Relaxed surfaces of Ta27WN40Si8Zn (P3m1)

Miller indices refer to the conventional cell with roughly a = 5.9 Å, c = 28.2 Å. A slab's termination, or an adsorbate's site, needn't be the most stable one. Unless it was free, the lattice is the bulk crystal's, which may come from another functional.

A (0001) slab (80 N, 16 Si, 54 Ta, 2 W and 2 Zn atoms), relaxed in r2SCAN with the first 104 atoms held:
154
Lattice="-2.9372 5.0873 0 -8.8115 -5.0873 0 0 0 43.1267" pbc="T T F"
Ta -7.34 -2.545 12.918
Ta -4.409 -2.545 12.918
Ta -8.812 0.003 12.918
Ta -5.874 0 12.907
Ta -2.937 0.003 12.918
Ta 0 0 12.907
Ta -4.403 2.542 12.918
Ta -1.471 2.542 12.918
N -8.812 -3.393 14.378
N -5.874 -3.392 14.38
N -10.281 -0.847 14.378
N -7.342 -0.847 14.378
N -4.407 -0.847 14.378
N -1.468 -0.847 14.378
N -5.874 1.695 14.378
N -2.937 1.696 14.38
Ta -7.343 -2.544 15.796
Ta -4.406 -2.544 15.796
Ta -8.812 0 15.796
Ta -5.874 0 15.795
Ta -2.937 0 15.796
Ta 0 0 15.795
Ta -4.406 2.544 15.796
Ta -1.469 2.544 15.796
N -8.812 -3.392 17.25
N -5.874 -3.392 17.25
N -10.28 -0.848 17.25
N -7.343 -0.848 17.25
N -4.406 -0.848 17.25
N -1.468 -0.848 17.25
N -5.874 1.696 17.25
N -2.937 1.696 17.25
Ta -7.343 -2.544 18.685
Ta -4.406 -2.544 18.685
Ta -8.812 0 18.685
Ta -5.874 0 18.685
Ta -2.937 0 18.685
Ta 0 0 18.685
Ta -4.406 2.544 18.685
Ta -1.469 2.544 18.685
N -8.812 -3.392 20.132
N -5.874 -3.392 20.132
N -10.28 -0.848 20.132
N -7.343 -0.848 20.132
N -4.406 -0.848 20.132
N -1.469 -0.848 20.132
N -5.874 1.696 20.132
N -2.937 1.696 20.132
Ta -7.343 -2.544 21.569
Ta -4.406 -2.544 21.569
Ta -8.812 0 21.569
Ta -5.874 0 21.569
Ta -2.937 0 21.569
Ta 0 0 21.569
Ta -4.406 2.544 21.569
Ta -1.469 2.544 21.569
N -8.812 -3.392 23.013
N -5.874 -3.392 23.013
N -10.28 -0.848 23.013
N -7.343 -0.848 23.013
N -4.406 -0.848 23.013
N -1.469 -0.848 23.013
N -5.874 1.696 23.013
N -2.937 1.696 23.013
Ta -7.343 -2.543 24.454
Ta -4.405 -2.543 24.454
Ta -8.812 0 24.454
Ta -5.874 0 24.454
Ta -2.937 0 24.454
Ta 0 0 24.454
Ta -4.406 2.544 24.454
Ta -1.468 2.544 24.454
N -8.812 -3.394 25.898
N -5.874 -3.392 25.895
N -10.282 -0.847 25.898
N -7.341 -0.847 25.898
N -4.408 -0.847 25.898
N -1.467 -0.847 25.898
N -5.874 1.693 25.898
N -2.937 1.696 25.895
Ta -7.339 -2.546 27.339
Ta -4.41 -2.546 27.339
Ta -8.812 0.004 27.339
Ta -5.874 0 27.344
Ta -2.937 0.004 27.339
Ta 0 0 27.344
Ta -4.402 2.541 27.339
Ta -1.472 2.541 27.339
N -8.812 -3.394 28.778
N -5.874 -3.392 28.764
N -10.282 -0.847 28.778
N -7.341 -0.847 28.778
N -4.408 -0.847 28.778
N -1.467 -0.847 28.778
N -5.874 1.694 28.778
N -2.937 1.696 28.764
Ta -10.276 -2.541 30.214
Ta -7.347 -2.541 30.214
Ta -4.402 -2.541 30.214
Ta -8.812 -0.004 30.214
W -5.874 0 30.204
Ta -2.937 -0.004 30.214
W 0 0 30.204
Ta -4.41 2.546 30.214
Zn -2.924 -1.688 5.865
N -7.343 -4.239 9.448
N -8.811 -1.696 9.445
N -5.874 -1.696 9.447
N -2.937 -1.696 9.449
N -7.343 0.848 9.447
N -4.406 0.848 9.447
N -1.468 0.848 9.447
N -2.937 3.392 9.447
Si -8.811 -3.391 9.928
Si -5.874 -3.391 9.928
Si -10.279 -0.848 9.928
Si -7.343 -0.848 9.927
Si -4.406 -0.848 9.928
Si -1.468 -0.847 9.928
Si -5.874 1.695 9.928
Si -2.937 1.696 9.928
N -8.811 -3.39 11.665
N -5.874 -3.391 11.666
N -10.278 -0.849 11.665
N -7.344 -0.849 11.665
N -4.404 -0.849 11.666
N -1.47 -0.849 11.666
N -5.874 1.698 11.666
N -2.937 1.696 11.666
N -8.812 -3.405 31.455
N -5.874 -3.392 31.458
N -10.292 -0.841 31.455
N -7.331 -0.841 31.455
N -4.417 -0.841 31.456
N -1.457 -0.841 31.456
N -5.874 1.683 31.456
N -2.937 1.696 31.458
Si -8.812 -3.396 33.195
Si -5.874 -3.391 33.193
Si -10.284 -0.846 33.195
Si -7.339 -0.846 33.195
Si -4.409 -0.846 33.195
Si -1.466 -0.846 33.195
Si -5.874 1.692 33.195
Si -2.937 1.696 33.193
N -7.343 -4.24 33.679
N -8.812 -1.696 33.655
N -5.874 -1.695 33.679
N -2.937 -1.696 33.659
N -7.342 0.848 33.679
N -4.406 0.848 33.679
N -1.468 0.848 33.679
N -2.937 3.392 33.679
Zn -8.739 -1.654 37.282

A (10-10) slab (120 N, 24 Si, 81 Ta, 3 W and 3 Zn atoms), relaxed in r2SCAN with the first 95 atoms held:
231
Lattice="5.8744 0 0 0 28.2267 0 0 0 29.3197" pbc="T T F"
N 1.467 12.171 11.695
N 4.408 12.171 11.695
N 1.468 16.041 11.694
N 4.406 16.041 11.694
Ta 0 0.004 12.542
Ta 2.937 0.004 12.542
Ta 0 2.889 12.542
Ta 2.937 2.889 12.542
Ta 0 5.779 12.542
Ta 2.937 5.774 12.537
W 0 8.639 12.542
Ta 2.937 8.649 12.546
Ta 0 19.569 12.542
Ta 2.937 19.58 12.539
Ta 0 22.457 12.542
Ta 2.937 22.458 12.542
Ta 0 25.347 12.542
Ta 2.937 25.347 12.542
N 1.469 1.448 13.39
N 4.406 1.448 13.39
N 1.467 4.333 13.389
N 4.408 4.333 13.389
N 1.467 7.213 13.389
N 4.408 7.213 13.389
N 1.47 9.917 13.391
N 4.404 9.917 13.391
Si 1.42 11.591 13.361
Si 4.455 11.591 13.361
Si 1.419 16.631 13.361
Si 4.455 16.631 13.361
N 1.487 18.295 13.4
N 4.388 18.295 13.4
N 1.468 21.039 13.389
N 4.407 21.039 13.389
N 1.468 23.912 13.39
N 4.406 23.912 13.39
N 1.469 26.794 13.39
N 4.406 26.794 13.39
N 0 12.171 14.235
N 2.937 12.212 14.238
Zn 2.937 14.112 14.238
N 0 16.041 14.237
N 2.937 15.988 14.238
Ta 1.469 0.004 15.086
Ta 4.406 0.004 15.086
Ta 1.469 2.889 15.085
Ta 4.405 2.889 15.085
Ta 1.465 5.774 15.088
Ta 4.41 5.774 15.088
Ta 1.472 8.649 15.083
Ta 4.402 8.649 15.083
Ta 1.466 19.58 15.087
Ta 4.409 19.58 15.087
Ta 1.468 22.458 15.086
Ta 4.406 22.458 15.086
Ta 1.469 25.347 15.085
Ta 4.406 25.347 15.085
N 0 1.449 15.933
N 2.937 1.448 15.933
N 0 4.33 15.933
N 2.937 4.333 15.936
N 0 7.199 15.933
N 2.937 7.213 15.936
N 0 9.925 15.933
N 2.937 9.917 15.932
Si 0 11.607 15.933
Si 0 16.616 15.933
N 0 18.299 15.933
N 2.937 18.295 15.913
N 0 21.042 15.933
N 2.937 21.039 15.935
N 0 23.912 15.933
N 2.937 23.912 15.934
N 0 26.794 15.933
N 2.937 26.794 15.933
Si 2.937 11.591 15.99
Si 2.937 16.631 15.99
N 1.47 12.171 16.782
N 4.404 12.171 16.782
N 1.469 16.041 16.781
N 4.406 16.041 16.781
Ta 0 0.004 17.629
Ta 2.937 0.004 17.629
Ta 0 2.889 17.63
Ta 2.937 2.889 17.629
Ta 0 5.774 17.625
Ta 2.937 5.779 17.629
Ta 0 8.649 17.634
W 2.937 8.639 17.629
Ta 0 19.58 17.626
Ta 2.937 19.569 17.629
Ta 0 22.458 17.629
Ta 2.937 22.457 17.629
Ta 0 25.347 17.629
Ta 2.937 25.347 17.629
Zn 0 14.165 7.306
Ta 0 0.003 7.426
Ta 2.937 2.877 7.427
Ta 0 5.76 7.43
Ta 2.937 25.351 7.419
Ta 2.937 0 7.479
Ta 0 2.888 7.483
Ta 2.937 5.796 7.494
Ta 0 8.627 7.475
Ta 0 19.538 7.507
Ta 2.937 19.544 7.499
Ta 0 22.453 7.459
Ta 2.937 22.461 7.484
Ta 0 25.358 7.474
W 2.937 8.617 7.564
N 1.467 18.173 7.897
N 4.408 18.173 7.897
N 1.476 9.995 7.999
N 4.398 9.995 7.999
Si 1.445 11.824 8.232
Si 4.43 11.824 8.232
Si 1.444 16.32 8.212
Si 4.43 16.32 8.212
N 1.47 1.443 8.321
N 4.404 1.443 8.321
N 1.468 4.337 8.315
N 4.407 4.337 8.315
N 1.458 7.194 8.317
N 4.416 7.194 8.317
N 1.473 21.044 8.263
N 4.402 21.044 8.263
N 1.467 23.887 8.313
N 4.407 23.887 8.313
N 1.469 26.79 8.321
N 4.406 26.79 8.321
N 0 12.098 9.239
N 2.937 12.141 9.172
N 0 16.104 9.235
N 2.937 16.077 9.168
Ta 1.468 0.003 9.99
Ta 4.406 0.003 9.99
Ta 1.469 2.89 9.988
Ta 4.405 2.89 9.988
Ta 1.47 5.779 9.993
Ta 4.404 5.779 9.993
Ta 1.457 8.678 9.98
Ta 4.417 8.678 9.98
Ta 1.468 19.557 9.975
Ta 4.406 19.557 9.975
Ta 1.468 22.452 9.989
Ta 4.406 22.452 9.989
Ta 1.469 25.342 9.984
Ta 4.405 25.342 9.984
N 0 1.447 10.841
N 2.937 1.447 10.842
N 0 4.334 10.844
N 2.937 4.331 10.84
N 0 7.229 10.837
N 2.937 7.21 10.835
N 2.937 9.917 10.829
Si 2.937 11.649 10.83
Si 2.937 16.572 10.83
N 0 18.315 10.838
N 2.937 18.307 10.82
N 0 21.018 10.828
N 2.937 21.019 10.825
N 0 23.901 10.839
N 2.937 23.902 10.838
N 0 26.787 10.84
N 2.937 26.786 10.84
N 0 9.902 10.865
Si 0 11.64 10.872
Si 0 16.584 10.868
N 1.471 21.082 18.338
N 4.404 21.082 18.338
N 1.481 7.206 18.432
N 4.393 7.206 18.432
N 1.469 1.442 18.468
N 4.406 1.442 18.468
N 1.471 4.329 18.462
N 4.403 4.329 18.462
N 1.47 9.837 18.544
N 4.404 9.837 18.544
Si 1.474 11.635 18.499
Si 4.4 11.635 18.499
Si 1.475 16.555 18.505
Si 4.4 16.555 18.505
N 1.469 23.895 18.469
N 4.406 23.895 18.469
N 1.469 26.775 18.468
N 4.406 26.775 18.468
N 1.472 18.392 18.653
N 4.402 18.392 18.653
N 0 12.053 19.24
N 0 16.12 19.239
N 2.937 12.105 19.261
N 2.937 16.061 19.252
Ta 1.469 2.871 20.233
Ta 4.405 2.871 20.233
Ta 1.468 5.778 20.205
Ta 4.407 5.778 20.205
Ta 1.465 22.338 20.152
Ta 4.409 22.338 20.152
Ta 1.469 25.265 20.232
Ta 4.405 25.265 20.232
Ta 1.468 28.187 20.227
Ta 4.406 28.187 20.227
Ta 1.516 8.741 20.386
Ta 4.359 8.741 20.386
Ta 1.482 19.275 20.545
Ta 4.393 19.275 20.545
N 0 20.81 20.729
N 2.937 20.795 20.733
N 0 1.42 20.824
N 2.937 1.418 20.822
N 0 4.327 20.807
N 2.937 4.321 20.814
N 0 7.217 20.785
N 2.937 7.2 20.829
N 0 23.777 20.804
N 2.937 23.777 20.807
N 0 26.721 20.821
N 2.937 26.721 20.821
N 0 9.876 21.04
Si 0 11.62 21.021
Si 0 16.379 21.048
N 2.937 9.987 21.058
Si 2.937 11.84 21.088
Si 2.937 16.17 21.091
N 2.937 18.049 21.156
N 0 18.138 21.212
N 1.401 12.345 21.635
N 4.474 12.345 21.635
N 1.406 15.647 21.613
N 4.468 15.647 21.613
Zn 0 13.983 21.877

A (0001) slab (40 N, 8 Si, 27 Ta, 1 W and 1 Zn atoms), relaxed in r2SCAN with the first 48 atoms held:
77
Lattice="5.8744 0 0 -2.9372 5.0873 0 0 0 41.2272" pbc="T T F"
Ta 0 0 12.907
Ta 2.937 0.003 12.918
Ta 1.471 2.542 12.918
Ta 4.403 2.542 12.918
N 0 1.695 14.378
N 2.937 1.696 14.38
N -1.47 4.24 14.378
N 1.47 4.24 14.378
Ta 0 0 15.795
Ta 2.937 0 15.796
Ta -1.469 2.544 15.796
Ta 1.469 2.544 15.796
N 0 1.696 17.25
N 2.937 1.696 17.25
N -1.469 4.24 17.25
N 1.469 4.24 17.25
Ta 0 0 18.685
Ta 2.937 0 18.685
Ta -1.469 2.544 18.685
Ta 1.469 2.544 18.685
N 0 1.696 20.132
N 2.937 1.696 20.132
N -1.469 4.239 20.132
N 1.469 4.239 20.132
Ta 0 0 21.569
Ta 2.937 0 21.569
Ta -1.469 2.544 21.569
Ta 1.469 2.544 21.569
N 0 1.696 23.013
N 2.937 1.696 23.013
N -1.469 4.239 23.013
N 1.469 4.239 23.013
Ta 0 0 24.454
Ta 2.937 0 24.454
Ta -1.468 2.544 24.454
Ta 1.468 2.544 24.454
N 0 1.693 25.898
N 2.937 1.696 25.895
N -1.471 4.241 25.898
N 1.471 4.241 25.898
Ta 0 0 27.344
Ta 2.937 0.004 27.339
Ta 1.472 2.541 27.339
Ta 4.402 2.541 27.339
N 0 1.694 28.778
N 2.937 1.696 28.764
N -1.47 4.241 28.778
N 1.47 4.241 28.778
Zn 0 3.392 5.888
N 1.469 0.848 9.447
N 4.406 0.848 9.447
N 0 3.392 9.449
N 2.937 3.392 9.447
Si 0 1.695 9.928
Si 2.937 1.696 9.928
Si -1.469 4.24 9.928
Si 1.469 4.24 9.928
N 0 1.697 11.665
N 2.937 1.696 11.666
N -1.467 4.239 11.665
N 1.467 4.239 11.665
W 0 0 30.2
Ta 2.937 0.001 30.229
Ta 1.47 2.543 30.229
Ta 4.405 2.543 30.229
N 0 1.681 31.463
N 2.937 1.696 31.474
N -1.482 4.247 31.463
N 1.482 4.247 31.463
Si 0 1.692 33.203
Si 2.937 1.696 33.209
Si -1.472 4.241 33.203
Si 1.472 4.241 33.203
N 1.468 0.847 33.69
N 4.407 0.847 33.69
N 0 3.392 33.665
N 2.937 3.393 33.69

A (10-10) slab (120 N, 24 Si, 81 Ta, 3 W and 3 Zn atoms), relaxed in r2SCAN with the first 96 atoms held:
231
Lattice="5.8744 0 0 0 28.2267 0 0 0 29.3164" pbc="T T F"
N 0 12.212 11.692
N 2.937 12.171 11.69
Zn 0 14.112 11.692
N 0 15.988 11.692
N 2.937 16.041 11.692
Ta 1.469 0.004 12.54
Ta 4.406 0.004 12.54
Ta 1.468 2.889 12.539
Ta 4.406 2.889 12.539
Ta 1.472 5.774 12.542
Ta 4.402 5.774 12.542
Ta 1.465 8.649 12.537
Ta 4.41 8.649 12.537
Ta 1.471 19.58 12.541
Ta 4.403 19.58 12.541
Ta 1.469 22.458 12.54
Ta 4.406 22.458 12.54
Ta 1.469 25.347 12.54
Ta 4.406 25.347 12.54
N 0 1.448 13.387
N 2.937 1.449 13.387
N 0 4.333 13.39
N 2.937 4.33 13.387
N 0 7.213 13.39
N 2.937 7.199 13.387
N 0 9.917 13.386
N 2.937 9.925 13.387
Si 0 11.591 13.444
Si 2.937 11.607 13.387
Si 0 16.631 13.445
Si 2.937 16.616 13.387
N 0 18.295 13.367
N 2.937 18.299 13.387
N 0 21.039 13.389
N 2.937 21.042 13.387
N 0 23.912 13.388
N 2.937 23.912 13.387
N 0 26.794 13.387
N 2.937 26.794 13.387
N 1.467 12.171 14.236
N 4.408 12.171 14.236
N 1.468 16.041 14.235
N 4.406 16.041 14.235
Ta 0 0.004 15.083
Ta 2.937 0.004 15.083
Ta 0 2.889 15.083
Ta 2.937 2.889 15.084
Ta 0 5.779 15.083
Ta 2.937 5.774 15.079
W 0 8.639 15.083
Ta 2.937 8.649 15.088
Ta 0 19.569 15.083
Ta 2.937 19.58 15.08
Ta 0 22.457 15.083
Ta 2.937 22.458 15.083
Ta 0 25.347 15.083
Ta 2.937 25.347 15.083
N 1.469 1.448 15.931
N 4.406 1.448 15.931
N 1.467 4.333 15.93
N 4.408 4.333 15.93
N 1.467 7.213 15.93
N 4.408 7.213 15.93
N 1.47 9.917 15.932
N 4.404 9.917 15.932
Si 1.42 11.591 15.903
Si 4.455 11.591 15.903
Si 1.419 16.631 15.903
Si 4.455 16.631 15.903
N 1.487 18.295 15.942
N 4.388 18.295 15.942
N 1.468 21.039 15.931
N 4.407 21.039 15.931
N 1.468 23.912 15.931
N 4.406 23.912 15.931
N 1.469 26.794 15.931
N 4.406 26.794 15.931
N 0 12.171 16.777
N 2.937 12.212 16.779
Zn 2.937 14.112 16.779
N 0 16.041 16.779
N 2.937 15.988 16.779
Ta 1.469 0.004 17.627
Ta 4.406 0.004 17.627
Ta 1.469 2.889 17.627
Ta 4.405 2.889 17.627
Ta 1.465 5.774 17.629
Ta 4.41 5.774 17.629
Ta 1.472 8.649 17.625
Ta 4.402 8.649 17.625
Ta 1.466 19.58 17.629
Ta 4.409 19.58 17.629
Ta 1.468 22.458 17.627
Ta 4.406 22.458 17.627
Ta 1.469 25.347 17.627
Ta 4.406 25.347 17.627
Ta 1.491 2.863 7.449
Ta 4.383 2.863 7.449
Ta 1.493 25.38 7.445
Ta 4.381 25.38 7.445
Ta 1.456 0.006 7.455
Ta 4.419 0.006 7.455
Ta 1.425 5.713 7.456
Ta 4.45 5.713 7.456
Ta 1.529 8.549 7.5
Ta 4.345 8.549 7.5
Ta 1.503 19.685 7.482
Ta 4.371 19.685 7.482
Ta 1.444 22.53 7.455
Ta 4.431 22.53 7.455
N 0 9.881 8.014
N 0 18.346 7.97
N 2.937 18.328 8.031
Si 2.937 11.727 8.095
Si 2.937 16.502 8.129
N 2.937 9.871 8.204
Si 0 16.567 8.218
N 0 1.438 8.321
N 2.937 1.431 8.326
N 0 4.297 8.333
N 2.937 4.307 8.328
N 2.937 7.142 8.305
N 0 7.159 8.312
Si 0 11.637 8.27
N 0 21.104 8.281
N 2.937 21.115 8.278
N 0 23.936 8.325
N 2.937 23.932 8.324
N 0 26.801 8.32
N 2.937 26.806 8.328
N 1.463 12.096 9.172
N 4.412 12.096 9.172
N 1.465 16.141 9.164
N 4.41 16.141 9.164
Ta 0 19.597 9.946
Ta 0 0.005 9.994
Ta 2.937 0.004 9.992
Ta 0 2.877 9.988
Ta 2.937 2.877 9.994
Ta 0 5.757 9.993
Ta 2.937 5.754 9.988
Ta 0 8.638 9.972
W 2.937 8.62 9.982
Ta 2.937 19.589 9.96
Ta 0 22.481 9.993
Ta 2.937 22.482 9.986
Ta 0 25.359 9.985
Ta 2.937 25.358 9.994
N 1.468 1.444 10.844
N 4.406 1.444 10.844
N 1.47 4.324 10.843
N 4.404 4.324 10.843
N 1.468 7.205 10.831
N 4.406 7.205 10.831
N 1.463 9.888 10.832
N 4.411 9.888 10.832
Si 1.524 11.59 10.797
Si 4.35 11.59 10.797
Si 1.52 16.637 10.801
Si 4.354 16.637 10.801
N 1.451 18.331 10.829
N 4.423 18.331 10.829
N 1.469 21.038 10.821
N 4.406 21.038 10.821
N 1.468 23.916 10.842
N 4.406 23.916 10.842
N 1.468 26.793 10.843
N 4.406 26.793 10.843
N 0 21.065 18.376
N 2.937 21.061 18.38
N 0 1.44 18.466
N 2.937 1.44 18.466
N 0 4.323 18.462
N 2.937 4.322 18.46
N 0 7.181 18.465
N 2.937 7.191 18.453
N 0 9.852 18.512
N 2.937 9.85 18.525
Si 0 11.596 18.505
Si 0 16.607 18.511
N 0 23.895 18.467
N 2.937 23.895 18.467
N 0 26.776 18.466
N 2.937 26.776 18.466
Si 2.937 11.578 18.591
Si 2.937 16.638 18.596
N 0 18.399 18.645
N 2.937 18.401 18.645
N 1.461 12.092 19.262
N 4.414 12.092 19.262
N 1.461 16.102 19.253
N 4.413 16.102 19.253
Ta 0 2.858 20.229
Ta 2.937 2.86 20.229
Ta 0 5.745 20.211
Ta 2.937 5.758 20.214
Ta 0 22.387 20.165
Ta 2.937 22.387 20.164
Ta 0 25.292 20.227
Ta 2.937 25.293 20.227
Ta 0 28.195 20.224
Ta 2.937 28.195 20.224
Ta 0 8.641 20.305
W 2.937 8.631 20.265
Ta 0 19.366 20.515
Ta 2.937 19.385 20.519
N 1.469 1.415 20.823
N 4.406 1.415 20.823
N 1.468 4.301 20.814
N 4.407 4.301 20.814
N 1.486 7.17 20.818
N 4.388 7.17 20.818
N 1.469 20.88 20.767
N 4.406 20.88 20.767
N 1.468 23.815 20.809
N 4.406 23.815 20.809
N 1.469 26.735 20.821
N 4.406 26.735 20.821
N 1.516 9.826 20.978
N 4.359 9.826 20.978
Si 1.514 11.594 21.079
Si 4.361 11.594 21.079
Si 1.507 16.393 21.105
Si 4.367 16.393 21.105
N 1.466 18.18 21.158
N 4.409 18.18 21.158
N 2.937 15.795 21.65
N 0 12.143 21.677
N 2.937 12.172 21.682
N 0 15.791 21.654
Zn 0 13.967 21.849

A (01-11) slab (120 N, 24 Si, 81 Ta, 3 W and 3 Zn atoms), relaxed in r2SCAN with the first 148 atoms held:
231
Lattice="5.8744 0 0 -2.9372 28.6815 0 0 0 33.1254" pbc="T T F"
Si 0 17.881 11.934
Si 2.937 17.857 11.88
Ta 0 26.749 12
Ta 2.937 26.75 12
N 1.469 2.478 12.067
N 4.406 2.478 12.067
Ta 1.465 9.865 12.457
Ta 4.41 9.865 12.457
Ta 0 23.905 12.513
Ta 2.937 23.907 12.513
N -1.469 28.324 12.578
N 1.469 28.324 12.578
Si 0 12.921 12.827
Si 2.937 12.927 12.769
N -1.468 17.441 12.817
N 1.468 17.441 12.817
Ta 1.472 7.037 12.971
Ta 4.402 7.037 12.971
Ta 0 21.063 13.025
Ta 2.937 21.074 13.02
N 0 11.264 13.067
N 2.937 11.271 13.067
N -1.468 25.488 13.089
N 1.468 25.488 13.089
Ta 1.468 4.197 13.48
Ta 4.406 4.197 13.48
N 0 8.603 13.55
N 1.467 13.633 13.504
N 4.408 13.633 13.504
N 2.937 8.589 13.551
N -1.468 22.661 13.598
N 1.468 22.661 13.598
Ta 1.469 1.358 13.992
Ta 4.406 1.358 13.992
N 0 5.769 14.061
N 2.937 5.765 14.059
N -1.487 19.962 14.096
N 1.487 19.962 14.096
Si -1.419 18.317 14.353
Si 1.419 18.317 14.353
Ta -1.469 27.201 14.504
Ta 1.469 27.201 14.504
N 0 2.929 14.57
N 2.937 2.93 14.57
W 0 10.307 14.964
Ta 2.937 10.317 14.967
Ta -1.468 24.358 15.016
Ta 1.468 24.358 15.016
N 0 0.094 15.082
N 2.937 0.094 15.082
Si 1.42 13.357 15.247
Si 4.455 13.357 15.247
N 2.937 17.84 15.329
N 0 17.892 15.32
Ta 0 7.492 15.471
Ta 2.937 7.487 15.468
Ta -1.466 21.526 15.528
Ta 1.466 21.526 15.528
N 1.47 11.715 15.573
N 4.404 11.715 15.573
N 0 25.939 15.593
N 2.937 25.939 15.593
Zn 2.937 15.994 15.662
Ta 0 4.648 15.984
Ta 2.937 4.648 15.984
N 0 14.083 16.004
N 2.937 14.124 15.999
N 1.467 9.054 16.05
N 4.408 9.054 16.05
N 0 23.114 16.102
N 2.937 23.112 16.103
Ta 0 1.809 16.496
Ta 2.937 1.809 16.496
N 1.467 6.219 16.561
N 4.408 6.219 16.561
N 0 20.415 16.588
N 2.937 20.407 16.569
Si 0 18.759 16.887
Si 2.937 18.783 16.94
Ta 0 27.652 17.007
Ta 2.937 27.652 17.007
N 1.469 3.38 17.074
N 4.406 3.38 17.074
Ta 1.472 10.767 17.463
Ta 4.402 10.767 17.463
Ta 0 24.809 17.519
Ta 2.937 24.808 17.52
N 1.469 0.545 17.585
N 4.406 0.545 17.585
Si 0 13.83 17.775
Si 2.937 13.824 17.834
N -1.469 18.344 17.823
N 1.469 18.344 17.823
Ta 1.465 7.939 17.978
Ta 4.41 7.939 17.978
Ta 0 21.976 18.027
Ta 2.937 21.966 18.032
N 0 12.174 18.074
N 2.937 12.166 18.073
N -1.469 26.39 18.096
N 1.469 26.39 18.096
Ta 1.469 5.099 18.487
Ta 4.405 5.099 18.487
N -1.47 14.535 18.511
N 1.47 14.535 18.511
N 0 9.491 18.557
N 2.937 9.506 18.557
N -1.47 23.563 18.605
N 1.47 23.563 18.605
Ta 1.469 2.26 18.999
Ta 4.406 2.26 18.999
N 0 6.668 19.066
N 2.937 6.671 19.068
N -1.451 20.864 19.103
N 1.451 20.864 19.103
Si -1.518 19.219 19.359
Si 1.518 19.219 19.359
Ta -1.469 28.103 19.51
Ta 1.469 28.103 19.51
N 0 3.832 19.577
N 2.937 3.832 19.577
Ta 0 11.219 19.973
W 2.937 11.209 19.971
Ta -1.469 25.26 20.023
Ta 1.469 25.26 20.023
N 0 0.996 20.088
N 2.937 0.996 20.088
Si 1.518 14.26 20.254
Si 4.357 14.26 20.254
N 0 18.743 20.336
N 2.937 18.795 20.326
Ta 0 8.389 20.474
Ta 2.937 8.395 20.478
Ta -1.471 22.428 20.535
Ta 1.471 22.428 20.535
N 1.467 12.618 20.579
N 4.407 12.618 20.579
N 0 26.841 20.6
N 2.937 26.841 20.599
Zn 0 16.896 20.669
Ta 0 5.55 20.991
Ta 2.937 5.55 20.99
N 0 15.027 21.006
N 2.937 14.986 21.011
N 1.47 9.956 21.057
N 4.404 9.956 21.057
N 0 24.015 21.11
N 2.937 24.017 21.108
Ta 1.55 8.832 7.499
Ta 4.325 8.832 7.499
Si 2.937 12.064 7.544
N 0 10.262 7.703
Ta 1.417 6.05 7.975
Ta 4.457 6.05 7.975
N 2.937 10.26 7.988
Si 0 11.905 8.093
Ta 1.493 3.253 8.478
Ta 4.381 3.253 8.478
N 0 7.629 8.556
N 2.937 7.604 8.561
N 1.465 12.609 8.564
N 4.41 12.609 8.564
Ta 1.455 0.442 8.993
Ta 4.419 0.442 8.993
N 0 4.819 9.093
N 2.937 4.828 9.082
Ta -1.447 26.317 9.495
Ta 1.447 26.317 9.495
N 0 2.009 9.588
N 2.937 2.002 9.592
Ta 0 9.378 9.931
W 2.937 9.356 9.95
Ta -1.492 23.518 10.003
Ta 1.492 23.518 10.003
N 0 27.879 10.106
N 2.937 27.872 10.102
Si 1.477 12.472 10.31
Si 4.397 12.472 10.31
Ta 2.937 6.549 10.463
Ta 0 6.556 10.468
N 1.482 10.748 10.547
N 4.392 10.748 10.547
Ta -1.459 20.748 10.542
Ta 1.459 20.748 10.542
N 0 25.049 10.615
N 2.937 25.057 10.618
Ta 0 3.725 10.973
Ta 2.937 3.725 10.978
N 1.468 8.126 11.037
N 4.406 8.126 11.037
N 2.937 13.12 11.029
N 0 13.079 11.058
N 0 22.261 11.095
N 2.937 22.253 11.102
N 0 19.507 11.359
N 2.937 19.525 11.359
Ta 0 0.901 11.489
Ta 2.937 0.9 11.486
N 1.47 5.3 11.557
N 4.404 5.3 11.557
N 1.469 7.069 21.314
N 4.406 7.069 21.314
Ta 0 2.717 21.558
Ta 2.937 2.717 21.558
N 0 21.44 21.718
N 2.937 21.441 21.725
N 1.469 4.24 21.869
N 4.406 4.24 21.869
Si 2.937 19.656 21.92
Si 0 19.694 21.966
Ta 0 28.547 22.077
Ta 2.937 28.547 22.077
N 1.469 1.389 22.408
N 4.406 1.389 22.408
Ta 0 25.687 22.557
Ta 2.937 25.686 22.558
N -1.472 19.316 22.754
N 1.472 19.316 22.754
N -1.469 27.21 22.913
N 1.469 27.21 22.913
Ta 0 22.814 23.347
Ta 2.937 22.799 23.355
N -1.467 24.351 23.431
N 1.467 24.351 23.431
N -1.471 21.736 24.199
N 1.471 21.736 24.199
Si -1.413 19.974 24.476
Si 1.413 19.974 24.476
N 0 19.477 25.179
N 2.937 19.549 25.16
Zn 2.937 17.991 26.161
